Relaxed surfaces of AgCd7 (P-6m2)

Miller indices refer to the conventional cell with roughly a = 6.0 Å, c = 5.2 Å. A slab's termination, or an adsorbate's site, needn't be the most stable one. Unless it was free, the lattice is the bulk crystal's, which may come from another functional.

A (0001) slab (3 Ag and 21 Cd atoms), relaxed in PBEsol with the first 8 atoms held:
24
Lattice="6.0203 0 0 -3.0102 5.2138 0 0 0 27.0458" pbc="T T F"
Ag 0 0 12.258
Cd -1.502 2.609 12.258
Cd 1.502 2.609 12.258
Cd 0 5.21 12.258
Cd 0 1.711 14.788
Cd 3.01 1.738 14.788
Cd -1.528 4.358 14.788
Cd 1.528 4.358 14.788
Cd -1.502 2.608 7.002
Cd 1.502 2.608 7.002
Cd 0 5.211 7.002
Ag 0 0 7.293
Cd 0 1.73 9.682
Cd 3.01 1.738 9.681
Cd -1.512 4.349 9.682
Cd 1.512 4.349 9.682
Ag 0 0 17.288
Cd 3.01 0.003 17.384
Cd 1.508 2.605 17.384
Cd 4.513 2.605 17.384
Cd 0 1.72 19.955
Cd -1.52 4.354 19.955
Cd 1.52 4.354 19.955
Cd 3.01 1.738 20.087

A (10-13) slab (7 Ag and 49 Cd atoms), relaxed in PBEsol with the first 24 atoms held:
56
Lattice="6.0203 0 0 3.0102 16.4389 0 0 0 25.0913" pbc="T T F"
Ag 3.01 6.517 10.409
Cd 6.02 6.514 10.41
Cd 3.01 13.91 10.676
Cd 6.02 13.885 10.684
Cd 1.502 4.039 11.21
Cd 4.519 4.039 11.21
Cd 4.538 11.442 11.474
Cd 7.503 11.442 11.474
Cd 3.01 1.553 12.014
Ag 6.02 1.556 12.013
Cd 3.01 8.924 12.288
Cd 6.02 8.949 12.28
Cd 4.519 15.517 12.814
Cd 7.522 15.517 12.814
Cd 1.528 6.481 13.078
Cd 4.492 6.481 13.078
Cd 3.01 13.031 13.618
Ag 6.02 13.035 13.617
Cd 3.01 3.988 13.885
Cd 6.02 3.963 13.893
Cd 4.512 10.556 14.419
Cd 7.529 10.556 14.419
Cd 1.482 1.521 14.683
Cd 4.538 1.521 14.683
Cd 6.02 7.224 7.4
Cd 6.02 16.006 7.405
Cd 3.01 7.214 7.49
Ag 3.01 15.941 7.649
Cd 4.528 13.564 7.796
Cd 7.512 13.564 7.796
Cd 1.508 4.813 8.23
Cd 4.513 4.813 8.23
Cd 3.01 2.353 8.747
Cd 3.01 11.31 8.718
Cd 6.02 2.348 8.875
Ag 6.02 11.417 8.956
Cd 4.53 8.958 9.404
Cd 7.511 8.958 9.404
Cd 1.506 0.014 9.962
Cd 4.515 0.014 9.962
Ag 3.01 8.039 15.128
Cd 6.02 8.065 15.152
Cd 6.02 15.549 15.743
Cd 3.01 15.531 15.827
Cd 1.497 5.691 16.226
Cd 4.523 5.691 16.226
Cd 4.539 13.1 16.282
Cd 7.502 13.1 16.282
Ag 6.02 3.276 16.678
Cd 3.01 3.332 16.956
Cd 3.01 10.801 17.21
Cd 6.02 10.799 17.286
Cd 1.475 0.988 17.678
Cd 4.545 0.988 17.678
Cd 1.529 8.347 17.684
Cd 4.492 8.347 17.684

A (10-12) slab (5 Ag and 35 Cd atoms), relaxed in PBEsol with the first 16 atoms held:
40
Lattice="6.0203 0 0 0 11.5896 0 0 0 26.1513" pbc="T T F"
Cd 3.01 9.542 11.004
Cd 0 9.566 10.993
Ag 0 2.208 11.751
Cd 3.01 2.204 11.753
Cd 1.528 7.233 12.125
Cd 4.492 7.233 12.125
Cd 1.509 11.454 12.888
Cd 4.512 11.454 12.888
Cd 0 4.851 13.28
Cd 3.01 4.875 13.268
Cd 0 9.103 14.028
Ag 3.01 9.106 14.027
Cd 1.482 2.542 14.4
Cd 4.538 2.542 14.4
Cd 1.502 6.763 15.164
Cd 4.519 6.763 15.164
Cd 3.01 11.327 7.46
Ag 0 11.27 7.698
Cd 1.521 8.924 8.211
Cd 4.5 8.924 8.211
Cd 3.01 2.65 8.434
Cd 0 2.573 8.527
Cd 0 6.757 9.376
Ag 3.01 6.882 9.611
Cd 1.509 0.385 9.96
Cd 4.512 0.385 9.96
Cd 1.511 4.477 10.358
Cd 4.509 4.477 10.358
Cd 3.01 0.195 15.745
Cd 0 0.203 15.85
Ag 0 4.43 16.161
Cd 3.01 4.413 16.217
Cd 1.526 9.448 16.728
Cd 4.494 9.448 16.728
Cd 1.492 2.133 17.553
Cd 4.529 2.133 17.553
Cd 0 7.252 17.928
Cd 3.01 7.258 18.004
Cd 1.481 4.853 18.729
Cd 4.539 4.853 18.729

A (10-10) slab (3 Ag and 21 Cd atoms), relaxed in PBEsol with the first 8 atoms held:
24
Lattice="5.0583 0 0 0 6.0203 0 0 0 28.3298" pbc="T T F"
Cd 0 0 12.418
Ag 0 3.01 12.414
Cd 2.529 1.528 13.269
Cd 2.529 4.492 13.269
Cd 0 1.502 15.019
Cd 0 4.519 15.019
Cd 2.529 0 15.916
Cd 2.529 3.01 15.89
Cd 0 3.01 7.248
Ag 0 0 7.451
Cd 2.529 1.473 7.511
Cd 2.529 4.547 7.511
Cd 0 1.524 9.869
Cd 0 4.497 9.869
Cd 2.529 0 10.443
Cd 2.529 3.01 10.527
Ag 0 0 17.779
Cd 0 3.01 17.825
Cd 2.529 1.477 18.467
Cd 2.529 4.543 18.467
Cd 0 1.492 20.595
Cd 0 4.528 20.595
Cd 2.529 3.01 21.11
Cd 2.529 0 21.155
